Relaxed structures from a DFT study of an ordered monolayer of the phosphonic acid C8H19O3P (R-PO(OH)2 → RPO3H* + H*, R = octyl, H* on a surface anion) on bare wurtzite ZnO(10-10)

They can include metastable forms, forms that only their symmetry keeps from distorting, and reference structures, such as a clean host or a free molecule. Many lattices were held, and may come from another functional. Learned potentials proposed many of the starting structures, and made any amorphous part.

A slab (16 C, 38 H, 46 O, 2 P and 40 Zn atoms), relaxed in rev-vdW-DF2 with the first 40 atoms held:
142
Lattice="-12.9026 5.1962 0 -3.2257 -5.1962 0 0 0 42" pbc="T T F"
O -8.066 -3.225 1
O -4.84 -3.225 1
O -14.517 1.971 1
O -11.291 1.972 1
O -8.066 1.972 1
Zn -14.521 0.163 1.344
Zn -11.295 0.163 1.344
Zn -8.07 0.163 1.344
Zn -4.844 0.163 1.344
Zn -1.618 0.163 1.344
Zn -6.453 -2.618 1.815
Zn -3.227 -2.618 1.815
Zn -12.904 2.578 1.815
Zn -9.678 2.578 1.815
Zn -6.453 2.578 1.815
O -12.908 -0.656 1.964
O -9.682 -0.656 1.964
O -6.457 -0.656 1.964
O -3.231 -0.656 1.964
O -12.908 4.541 1.964
O -6.449 -3.256 3.765
O -3.223 -3.256 3.765
O -12.9 1.941 3.765
O -9.674 1.941 3.765
O -6.449 1.941 3.765
Zn -12.903 -0.017 3.878
Zn -9.678 -0.017 3.878
Zn -6.452 -0.017 3.878
Zn -3.227 -0.017 3.878
Zn -12.903 5.179 3.878
Zn -8.061 -2.64 4.675
Zn -4.836 -2.64 4.675
Zn -14.513 2.556 4.675
Zn -11.287 2.556 4.675
Zn -8.061 2.556 4.675
O -11.29 -0.666 4.758
O -8.065 -0.666 4.758
O -4.839 -0.666 4.758
O -1.613 -0.666 4.758
O -11.29 4.53 4.758
O -8.044 -3.246 6.586
O -4.811 -3.245 6.591
Zn -14.527 -0.021 6.648
Zn -1.609 -0.028 6.641
O -11.309 1.93 6.584
O -14.517 1.956 6.598
O -8.055 1.958 6.62
Zn -11.282 -0.059 6.656
Zn -8.075 -0.035 6.661
Zn -4.822 -0.034 6.651
Zn -3.217 -2.666 7.62
Zn -6.429 -2.625 7.554
O -12.918 -0.691 7.58
O -3.211 -0.677 7.596
O -9.683 -0.645 7.647
O -6.441 -0.638 7.586
Zn -9.709 2.515 7.556
Zn -12.908 2.588 7.556
Zn -6.406 2.562 7.57
O -12.905 4.575 7.64
O -6.39 -3.246 9.415
Zn -12.851 0.024 9.406
O -12.887 1.983 9.432
O -3.208 -3.249 9.542
Zn -6.543 -0.071 9.493
Zn -3.116 -0.018 9.452
Zn -0.112 -0.036 9.545
O -9.724 1.923 9.501
O -6.391 1.918 9.492
Zn -9.639 -0.085 9.621
Zn -8.045 2.648 10.094
O -4.807 -0.633 10.349
O -11.337 -0.681 10.442
O -14.503 -0.641 10.38
Zn -7.981 -2.622 10.507
Zn -4.824 -2.64 10.473
O -8.05 -0.712 10.471
Zn -11.304 2.543 10.498
Zn -14.479 2.562 10.532
O -1.641 -0.689 10.563
H -4.773 -0.16 11.227
H -14.458 -0.179 11.261
H -11.808 -0.427 11.819
H -2.077 -0.326 12.037
O -14.151 1.432 12.135
O -4.422 1.389 12.078
O -5.29 -2.803 12.343
O -11.718 2.246 12.364
O -12.298 -0.226 12.73
P -6.327 -3.785 12.902
P -12.791 1.267 12.869
O -2.501 -0.054 12.951
H -7.758 -2.878 14.525
H -5.517 -1.515 14.469
H -10.377 2.25 14.49
C -6.741 -3.299 14.599
C -13.058 1.473 14.636
H -13.336 2.529 14.804
H -13.952 0.864 14.861
H -4.023 -3.544 15.048
C -5.779 -2.276 15.225
H -11.52 0.053 15.164
H -3.591 0.983 15.212
H -3.039 -1.365 15.37
H -8.018 2.763 15.427
C -11.869 1.041 15.507
C -10.692 2.021 15.523
C -4.503 -2.89 15.802
H -9.163 0.53 15.826
H -6.314 -1.747 16.035
H -11.019 2.982 15.966
C -3.504 -1.825 16.262
C -9.507 1.463 16.312
H -8.883 -1.961 16.445
C -8.33 2.43 16.436
H -0.856 -1.013 16.538
H -12.231 0.894 16.541
H -6.745 0.963 16.591
H -4.775 -3.543 16.654
H -4.05 -1.014 16.784
H -14.866 1.93 16.754
H -8.664 3.342 16.969
C -2.416 -2.36 17.196
C -7.131 1.826 17.169
H -9.843 1.171 17.327
C -9.222 -2.374 17.414
C -1.317 -1.339 17.492
H -4.378 1.366 17.594
H -11.537 4.642 17.697
H -1.77 -0.429 17.931
H -9.614 -1.513 17.986
H -12.704 2.407 18.01
H -2.88 -2.688 18.145
H -7.466 1.416 18.142
C -8.038 -2.989 18.16
H -7.237 -2.252 18.332
C -13.126 3.339 18.427
C -12.004 4.352 18.653
H -15.612 0.076 19.124
H -5.126 1.818 19.142
H -11.212 3.946 19.302
H -13.577 3.059 19.397
